Relaxed structures: Fm-3m MgO(100) on R-3m Bi2Te2S(0001)

9 cells of MgO(100) on 5 of Bi2Te2S(0001), with [001] along [1-210]; the film is strained by +1.8% and −2.1% in the plane and +0.4% along its normal. The learned potential PET-MAD placed the film on the substrate, for up to three pairs of terminations. DFT then relaxed up to 6 Å on each side of the interface, with the rest of the substrate held and the rest of the film rigid, and the same atoms of each slab alone.

The interface (30 Bi, 81 Mg, 81 O, 15 S and 30 Te atoms), relaxed in r2SCAN+rVV10:
237
Lattice="4.2592 0 0 -2.1296 18.4428 0 0 0 60.48" pbc="T T F"
Te 0.006 0.003 6.558
Te 2.136 3.692 6.558
Te 0.006 7.38 6.558
Te 2.136 11.069 6.558
Te 0.006 14.757 6.558
Bi 2.135 1.235 8.33
Bi 0.005 4.924 8.33
Bi 2.135 8.612 8.33
Bi 0.005 12.301 8.33
Bi 2.135 15.989 8.33
S 0.005 2.462 10.072
S 2.134 6.15 10.072
S 0.005 9.839 10.072
S 2.134 13.527 10.072
S 0.005 17.216 10.072
Bi 0 0 11.796
Bi 2.13 3.689 11.796
Bi 0 7.377 11.796
Bi 2.13 11.066 11.796
Bi 0 14.754 11.796
Te 2.13 1.23 13.574
Te 0 4.918 13.574
Te 2.13 8.607 13.574
Te 0 12.295 13.574
Te 2.13 15.984 13.574
Te 0 2.459 16.753
Te 2.13 6.148 16.753
Te 0 9.836 16.753
Te 2.13 13.525 16.753
Te 0 17.213 16.753
Bi 0 0 18.53
Bi 2.13 3.689 18.53
Bi 0 7.377 18.53
Bi 2.13 11.066 18.53
Bi 0 14.754 18.53
S 2.13 1.23 20.26
S 0 4.918 20.26
S 2.13 8.607 20.26
S 0 12.295 20.26
S 2.13 15.984 20.26
Bi 0 2.459 21.99
Bi 2.13 6.148 21.99
Bi 0 9.836 21.99
Bi 2.13 13.525 21.99
Bi 0 17.213 21.99
Te 0 0 23.767
Te 2.13 3.689 23.767
Te 0 7.377 23.767
Te 2.13 11.066 23.767
Te 0 14.754 23.767
Te 2.13 1.23 26.947
Te 0 4.918 26.947
Te 2.13 8.607 26.947
Te 0 12.295 26.947
Te 2.13 15.984 26.947
Bi 0 2.459 28.724
Bi 2.13 6.148 28.724
Bi 0 9.836 28.724
Bi 2.13 13.525 28.724
Bi 0 17.213 28.724
S 0.01 7.377 30.45
S 0.028 0.005 30.45
S 2.106 3.694 30.454
S 2.137 11.071 30.45
S -0.02 14.757 30.45
Bi 2.101 1.227 32.169
Bi 0.021 4.916 32.171
Bi 2.126 8.602 32.168
Bi -0.012 12.295 32.166
Bi 2.156 15.981 32.168
Te 0.012 2.461 33.949
Te 2.118 6.154 33.948
Te 0.008 9.839 33.943
Te 2.131 13.53 33.945
Te -0.005 17.215 33.945
O 1.136 0.726 37.155
Mg 3.265 0.725 37.191
Mg 1.136 2.774 37.186
O 3.257 2.776 37.166
O 1.133 4.821 37.158
Mg 3.265 4.824 37.191
Mg 1.136 6.873 37.185
O 3.272 6.874 37.16
Mg -0.994 8.922 37.187
O 1.141 8.92 37.16
O -0.999 10.973 37.158
Mg 1.135 10.971 37.19
Mg -0.994 13.021 37.187
O 1.129 13.019 37.166
O -0.992 15.07 37.155
Mg 1.136 15.07 37.19
Mg -0.994 17.119 37.182
O 1.143 17.119 37.164
Mg 1.136 0.725 39.274
O 3.265 0.725 39.283
O 1.134 2.774 39.283
Mg 3.264 2.775 39.277
Mg 1.135 4.823 39.275
O 3.265 4.824 39.283
O 1.137 6.872 39.282
Mg 3.267 6.873 39.275
O -0.993 8.922 39.283
Mg 1.137 8.921 39.275
Mg -0.995 10.972 39.275
O 1.135 10.97 39.283
O -0.996 13.021 39.284
Mg 1.134 13.02 39.277
Mg -0.993 15.07 39.274
O 1.136 15.069 39.283
O -0.992 17.119 39.282
Mg 1.137 17.119 39.276
O 1.136 0.725 41.383
Mg 3.265 0.725 41.382
Mg 1.135 2.774 41.381
O 3.265 2.774 41.384
O 1.136 4.823 41.384
Mg 3.265 4.824 41.382
Mg 1.136 6.872 41.381
O 3.266 6.873 41.384
Mg -0.994 8.922 41.381
O 1.136 8.922 41.384
O -0.994 10.971 41.384
Mg 1.135 10.971 41.382
Mg -0.994 13.021 41.382
O 1.135 13.02 41.384
O -0.994 15.07 41.383
Mg 1.136 15.07 41.382
Mg -0.993 17.119 41.381
O 1.136 17.119 41.384
Mg 1.136 0.725 43.486
O 3.265 0.725 43.486
O 1.136 2.774 43.486
Mg 3.265 2.774 43.486
Mg 1.136 4.824 43.486
O 3.265 4.824 43.486
O 1.136 6.873 43.486
Mg 3.265 6.873 43.486
O -0.994 8.922 43.486
Mg 1.136 8.922 43.486
Mg -0.994 10.971 43.486
O 1.136 10.971 43.486
O -0.994 13.02 43.486
Mg 1.136 13.02 43.486
Mg -0.994 15.07 43.486
O 1.136 15.07 43.486
O -0.994 17.119 43.486
Mg 1.136 17.119 43.486
O 1.136 0.725 45.586
Mg 3.265 0.725 45.586
Mg 1.136 2.774 45.586
O 3.265 2.774 45.586
O 1.136 4.824 45.586
Mg 3.265 4.824 45.586
Mg 1.136 6.873 45.586
O 3.265 6.873 45.586
Mg -0.994 8.922 45.586
O 1.136 8.922 45.586
O -0.994 10.971 45.586
Mg 1.136 10.971 45.586
Mg -0.994 13.02 45.586
O 1.136 13.02 45.586
O -0.994 15.07 45.586
Mg 1.136 15.07 45.586
Mg -0.994 17.119 45.586
O 1.136 17.119 45.586
Mg 1.136 0.725 47.686
O 3.265 0.725 47.686
O 1.136 2.774 47.686
Mg 3.265 2.774 47.686
Mg 1.136 4.824 47.686
O 3.265 4.824 47.686
O 1.136 6.873 47.686
Mg 3.265 6.873 47.686
O -0.994 8.922 47.686
Mg 1.136 8.922 47.686
Mg -0.994 10.971 47.686
O 1.136 10.971 47.686
O -0.994 13.02 47.686
Mg 1.136 13.02 47.686
Mg -0.994 15.07 47.686
O 1.136 15.07 47.686
O -0.994 17.119 47.686
Mg 1.136 17.119 47.686
O 1.134 0.724 49.77
Mg 3.263 0.723 49.788
Mg 1.134 2.773 49.788
O 3.264 2.773 49.77
O 1.134 4.822 49.77
Mg 3.263 4.822 49.788
Mg 1.134 6.871 49.788
O 3.264 6.871 49.77
Mg -0.996 8.92 49.788
O 1.134 8.92 49.77
O -0.995 10.97 49.77
Mg 1.134 10.969 49.788
Mg -0.996 13.019 49.788
O 1.134 13.019 49.77
O -0.995 15.068 49.77
Mg 1.134 15.068 49.788
Mg -0.996 17.117 49.788
O 1.134 17.117 49.77
Mg 1.136 0.722 51.884
O 3.263 0.723 51.865
O 1.134 2.772 51.865
Mg 3.265 2.771 51.884
Mg 1.136 4.821 51.884
O 3.263 4.821 51.865
O 1.134 6.87 51.865
Mg 3.265 6.87 51.884
O -0.996 8.919 51.865
Mg 1.136 8.919 51.884
Mg -0.994 10.968 51.884
O 1.134 10.969 51.865
O -0.996 13.018 51.865
Mg 1.136 13.017 51.884
Mg -0.994 15.066 51.884
O 1.134 15.067 51.865
O -0.996 17.116 51.865
Mg 1.136 17.116 51.884
O 1.135 0.722 53.99
Mg 3.265 0.722 53.974
Mg 1.135 2.771 53.974
O 3.265 2.771 53.99
O 1.135 4.821 53.99
Mg 3.265 4.82 53.974
Mg 1.135 6.869 53.974
O 3.265 6.87 53.99
Mg -0.994 8.918 53.974
O 1.135 8.919 53.99
O -0.995 10.968 53.99
Mg 1.135 10.967 53.974
Mg -0.994 13.017 53.974
O 1.135 13.017 53.99
O -0.995 15.066 53.99
Mg 1.135 15.066 53.974
Mg -0.994 17.115 53.974
O 1.135 17.116 53.99

The strained slab of Fm-3m MgO(100) alone (81 Mg and 81 O atoms), relaxed in r2SCAN+rVV10:
162
Lattice="4.2592 0 0 -2.1296 18.4428 0 0 0 30.24" pbc="T T F"
O 1.139 0.727 6.686
Mg 3.268 0.727 6.727
Mg 1.139 2.776 6.727
O 3.268 2.776 6.686
O 1.139 4.825 6.686
Mg 3.268 4.825 6.727
Mg 1.139 6.875 6.727
O 3.268 6.875 6.686
Mg -0.991 8.924 6.727
O 1.138 8.924 6.686
O -0.991 10.973 6.686
Mg 1.138 10.973 6.727
Mg -0.991 13.022 6.727
O 1.139 13.022 6.686
O -0.991 15.071 6.686
Mg 1.138 15.071 6.727
Mg -0.991 17.121 6.727
O 1.139 17.121 6.686
Mg 1.139 0.727 8.809
O 3.268 0.727 8.816
O 1.139 2.776 8.816
Mg 3.268 2.776 8.809
Mg 1.139 4.825 8.809
O 3.268 4.825 8.816
O 1.139 6.875 8.816
Mg 3.268 6.875 8.809
O -0.991 8.924 8.816
Mg 1.139 8.924 8.809
Mg -0.991 10.973 8.809
O 1.139 10.973 8.816
O -0.991 13.022 8.816
Mg 1.139 13.022 8.809
Mg -0.991 15.071 8.809
O 1.139 15.071 8.816
O -0.991 17.121 8.816
Mg 1.139 17.121 8.809
O 1.139 0.727 10.917
Mg 3.268 0.727 10.917
Mg 1.139 2.776 10.917
O 3.268 2.776 10.917
O 1.139 4.825 10.917
Mg 3.268 4.825 10.917
Mg 1.139 6.875 10.917
O 3.268 6.875 10.917
Mg -0.991 8.924 10.917
O 1.139 8.924 10.917
O -0.991 10.973 10.917
Mg 1.139 10.973 10.917
Mg -0.991 13.022 10.917
O 1.139 13.022 10.917
O -0.991 15.072 10.917
Mg 1.139 15.072 10.917
Mg -0.991 17.121 10.917
O 1.139 17.121 10.917
Mg 1.139 0.727 13.02
O 3.268 0.727 13.02
O 1.139 2.777 13.02
Mg 3.268 2.777 13.02
Mg 1.139 4.826 13.02
O 3.268 4.826 13.02
O 1.139 6.875 13.02
Mg 3.268 6.875 13.02
O -0.991 8.924 13.02
Mg 1.139 8.924 13.02
Mg -0.991 10.973 13.02
O 1.139 10.973 13.02
O -0.991 13.023 13.02
Mg 1.139 13.023 13.02
Mg -0.991 15.072 13.02
O 1.139 15.072 13.02
O -0.991 17.121 13.02
Mg 1.139 17.121 13.02
O 1.139 0.727 15.12
Mg 3.268 0.727 15.12
Mg 1.139 2.777 15.12
O 3.268 2.777 15.12
O 1.139 4.826 15.12
Mg 3.268 4.826 15.12
Mg 1.139 6.875 15.12
O 3.268 6.875 15.12
Mg -0.991 8.924 15.12
O 1.139 8.924 15.12
O -0.991 10.973 15.12
Mg 1.139 10.973 15.12
Mg -0.991 13.023 15.12
O 1.139 13.023 15.12
O -0.991 15.072 15.12
Mg 1.139 15.072 15.12
Mg -0.991 17.121 15.12
O 1.139 17.121 15.12
Mg 1.139 0.727 17.22
O 3.268 0.727 17.22
O 1.139 2.777 17.22
Mg 3.268 2.777 17.22
Mg 1.139 4.826 17.22
O 3.268 4.826 17.22
O 1.139 6.875 17.22
Mg 3.268 6.875 17.22
O -0.991 8.924 17.22
Mg 1.139 8.924 17.22
Mg -0.991 10.973 17.22
O 1.139 10.973 17.22
O -0.991 13.023 17.22
Mg 1.139 13.023 17.22
Mg -0.991 15.072 17.22
O 1.139 15.072 17.22
O -0.991 17.121 17.22
Mg 1.139 17.121 17.22
O 1.137 0.726 19.305
Mg 3.266 0.726 19.322
Mg 1.137 2.775 19.322
O 3.267 2.775 19.305
O 1.137 4.824 19.305
Mg 3.266 4.824 19.322
Mg 1.137 6.873 19.322
O 3.267 6.873 19.305
Mg -0.993 8.922 19.322
O 1.137 8.923 19.305
O -0.992 10.972 19.305
Mg 1.137 10.972 19.322
Mg -0.993 13.021 19.322
O 1.137 13.021 19.305
O -0.992 15.07 19.305
Mg 1.137 15.07 19.322
Mg -0.993 17.119 19.322
O 1.137 17.119 19.305
Mg 1.139 0.724 21.419
O 3.266 0.725 21.4
O 1.137 2.774 21.4
Mg 3.268 2.773 21.419
Mg 1.139 4.823 21.419
O 3.266 4.823 21.4
O 1.137 6.872 21.4
Mg 3.268 6.872 21.419
O -0.993 8.922 21.4
Mg 1.139 8.921 21.419
Mg -0.991 10.97 21.419
O 1.137 10.971 21.4
O -0.993 13.02 21.4
Mg 1.139 13.02 21.419
Mg -0.991 15.069 21.419
O 1.137 15.069 21.4
O -0.993 17.119 21.4
Mg 1.139 17.118 21.419
O 1.138 0.724 23.525
Mg 3.268 0.724 23.509
Mg 1.138 2.773 23.509
O 3.268 2.773 23.525
O 1.138 4.823 23.525
Mg 3.268 4.822 23.509
Mg 1.138 6.871 23.509
O 3.267 6.872 23.525
Mg -0.991 8.921 23.509
O 1.138 8.921 23.525
O -0.992 10.97 23.525
Mg 1.138 10.97 23.509
Mg -0.991 13.019 23.509
O 1.138 13.02 23.525
O -0.992 15.069 23.525
Mg 1.138 15.068 23.509
Mg -0.991 17.117 23.509
O 1.138 17.118 23.525
